Relaxed structures from a DFT study of these cases:
- the sublimation Ir4F20(s) → Ir4F20(g); molecular crystal, 2 formula units per primitive cell, hypothetical packing copied from the Rh analogue
- the sublimation 1/4 Ir4F20(s) → IrF5(g); molecular crystal, 2 formula units per primitive cell, hypothetical packing copied from the Rh analogue
- gaseous Ir4F20 in the saturated vapor over solid Ir4F20; molecular crystal, 2 formula units per primitive cell, hypothetical packing copied from the Rh analogue
- gaseous IrF5 in the saturated vapor over solid Ir4F20; molecular crystal, 2 formula units per primitive cell, hypothetical packing copied from the Rh analogue
- gaseous IrF5, the monomer of Ir4F20; 2 formula units per primitive cell, hypothetical packing copied from the Rh analogue

They can include metastable forms, forms that only their symmetry keeps from distorting, and reference structures, such as a clean host or a free molecule. Many lattices were held, and may come from another functional.

A free molecule (20 F and 4 Ir atoms, net moment 8 μB), relaxed in rev-vdW-DF2:
24
pbc="F F F"
F -1.841 1.588 -0.157
F -2.362 2.14 -2.755
F 0.18 1.442 -3.285
F -0.363 3.411 -1.513
F -2.328 -3.284 0.361
F -3.336 -0.838 -0.114
F -2.95 -2.566 -2.145
F -0.349 -2.68 -1.367
F 2.328 3.284 -0.361
F 3.336 0.838 0.114
F 2.95 2.566 2.145
F 0.349 2.68 1.367
F 1.841 -1.588 0.157
F 2.362 -2.14 2.755
F -0.18 -1.442 3.285
F 0.363 -3.411 1.513
F -1.46 -0.316 -2.046
F 0.765 0.975 -0.698
F -0.765 -0.975 0.698
F 1.46 0.316 2.046
Ir -0.864 1.617 -1.748
Ir -1.904 -1.84 -0.765
Ir 1.904 1.84 0.765
Ir 0.864 -1.617 1.748

A free molecule (20 F and 4 Ir atoms), relaxed in rev-vdW-DF2 with forces of up to 0.10 eV/Å left:
24
pbc="F F F"
F -1.86 1.622 -0.171
F -2.352 2.16 -2.774
F 0.193 1.419 -3.277
F -0.343 3.412 -1.525
F -2.297 -3.284 0.361
F -3.332 -0.854 -0.09
F -2.946 -2.571 -2.136
F -0.336 -2.644 -1.395
F 2.297 3.284 -0.361
F 3.332 0.854 0.09
F 2.946 2.571 2.136
F 0.336 2.644 1.395
F 1.86 -1.622 0.171
F 2.352 -2.16 2.774
F -0.193 -1.419 3.277
F 0.343 -3.412 1.525
F -1.504 -0.299 -2.046
F 0.742 0.964 -0.683
F -0.742 -0.964 0.683
F 1.504 0.299 2.046
Ir -0.867 1.623 -1.754
Ir -1.895 -1.834 -0.764
Ir 1.895 1.834 0.764
Ir 0.867 -1.623 1.754

A free molecule (20 F and 4 Ir atoms, net moment 2 μB), relaxed in rev-vdW-DF2 with forces of up to 0.10 eV/Å left:
24
pbc="F F F"
F -1.864 1.641 -0.179
F -2.35 2.161 -2.782
F 0.199 1.4 -3.271
F -0.334 3.411 -1.534
F -2.287 -3.29 0.357
F -3.332 -0.868 -0.082
F -2.954 -2.577 -2.135
F -0.342 -2.637 -1.424
F 2.287 3.29 -0.357
F 3.332 0.868 0.082
F 2.954 2.577 2.135
F 0.342 2.637 1.424
F 1.864 -1.641 0.179
F 2.35 -2.161 2.782
F -0.199 -1.4 3.271
F 0.334 -3.411 1.534
F -1.528 -0.293 -2.044
F 0.729 0.966 -0.669
F -0.729 -0.966 0.669
F 1.528 0.293 2.044
Ir -0.869 1.623 -1.759
Ir -1.895 -1.838 -0.769
Ir 1.895 1.838 0.769
Ir 0.869 -1.623 1.759

The crystal (Ir4F20, net moment 16 μB), relaxed in rev-vdW-DF2 with the lattice free:
{"group": "P2_1/c", "cell": {"a": 5.517, "b": 9.945, "c": 12.361, "beta": 100.31}, "sites": [["F", "4e", 0.0141, 0.6521, 0.7476], ["F", "4e", 0.0732, 0.5769, 0.1492], ["F", "4e", 0.1026, 0.0871, 0.161], ["F", "4e", 0.2253, 0.6784, 0.5464], ["F", "4e", 0.2267, 0.168, 0.5443], ["F", "4e", 0.3004, 0.5841, 0.9492], ["F", "4e", 0.3135, 0.0933, 0.9538], ["F", "4e", 0.3922, 0.1712, 0.3502], ["F", "4e", 0.4057, 0.6699, 0.3571], ["F", "4e", 0.4812, 0.5691, 0.76], ["Ir", "4e", 0.1948, 0.0028, 0.2982], ["Ir", "4e", 0.4989, 0.247, 0.0029]]}

A free molecule (5 F and 1 Ir atoms, net moment 2 μB), relaxed in rev-vdW-DF2:
6
pbc="F F F"
F -0.141 -1.337 1.282
F 0.77 1.281 1.102
F -0.591 1.519 -1.085
F 1.565 -0.571 -0.39
F -1.448 -0.946 -0.916
Ir -0.156 0.055 0.007

A free molecule (5 F and 1 Ir atoms, net moment 2 μB), relaxed in rev-vdW-DF2:
6
pbc="F F F"
F 1.146 1.478 -0.425
F 1.246 -0.485 1.375
F 0.42 -1.064 -1.184
F -1.329 -1.016 0.939
F -1.429 0.947 -0.861
Ir -0.055 0.14 0.156

A free molecule (5 F and 1 Ir atoms), relaxed in rev-vdW-DF2:
6
pbc="F F F"
F -0.151 -1.26 1.431
F 0.727 1.246 1.255
F -0.423 1.482 -1.133
F 1.363 -0.527 -0.709
F -1.301 -1.024 -0.957
Ir -0.216 0.084 0.112

A free molecule (5 F and 1 Ir atoms, net moment 2 μB), relaxed in rev-vdW-DF2:
6
pbc="F F F"
F -0.991 -0.685 -1.445
F -1.391 0.692 0.857
F 1.309 0.81 1.081
F -0.316 -1.361 1.093
F 1.29 0.506 -1.474
Ir 0.098 0.038 -0.112
